Relaxed surfaces of Ba2Li2HfS5 (C2/m)

Miller indices refer to the conventional cell with roughly a = 13.7 Å, b = 4.0 Å, c = 9.4 Å, beta = 116.0°. A slab's termination, or an adsorbate's site, needn't be the most stable one. Unless it was free, the lattice is the bulk crystal's, which may come from another functional.

A (10-1) slab (6 Ba, 3 Hf, 6 Li and 15 S atoms), relaxed in r2SCAN:
30
Lattice="4.0024 0 0 0 12.4335 0 0 0 29.8944" pbc="T T F"
Li 0 6.055 8.099
S 0 3.864 8.963
S 2.001 6.93 8.985
Ba 0 0.875 10.229
S 2.001 11.053 10.172
Hf 2.001 4.785 10.337
Ba 0 8.765 10.684
S 2.001 2.689 11.75
S 0 5.77 11.831
Li 2.001 11.236 12.547
Li 0 3.524 12.676
S 2.001 8.998 13.474
S 0 12.036 13.599
Ba 2.001 5.965 14.577
S 0 3.687 14.947
Hf 0 9.904 14.947
Ba 2.001 1.41 15.318
S 0 7.772 16.295
S 2.001 10.81 16.42
Li 0 3.851 17.218
Li 2.001 8.572 17.347
S 0 1.605 18.063
S 2.001 4.686 18.144
Ba 0 11.043 19.21
Hf 2.001 2.59 19.557
Ba 0 6.5 19.666
S 2.001 8.755 19.722
S 2.001 0.445 20.909
S 0 3.51 20.931
Li 0 1.319 21.795

A (10-1) slab (6 Ba, 3 Hf, 6 Li and 15 S atoms), relaxed in r2SCAN with the first 10 atoms held:
30
Lattice="4.0024 0 0 0 12.4335 0 0 0 29.048" pbc="T T F"
Li 0 6.448 12.594
Li 2.001 10.938 12.606
S 0 4.109 13.44
S 2.001 7.14 13.71
Ba 0 1.024 14.476
Hf 2.001 4.952 14.947
S 2.001 11.169 14.947
Ba 0 8.88 15.419
S 2.001 2.764 16.185
S 0 5.795 16.454
Li 2.001 1.285 8.064
Li 0 4.489 8.315
S 2.001 11.466 8.712
S 0 2.25 8.863
S 0 6.083 9.934
Ba 2.001 8.464 10.007
Hf 0 12.291 10.204
Ba 2.001 3.811 11.069
S 0 10.187 11.494
S 2.001 0.779 11.652
Li 2.001 11.302 17.288
Li 0 3.519 17.378
S 2.001 8.985 17.933
S 0 12.174 18.092
Ba 2.001 6.106 19.412
Hf 0 9.93 19.593
S 0 3.704 19.691
Ba 2.001 1.403 19.788
S 0 7.898 20.839
S 2.001 10.88 20.817
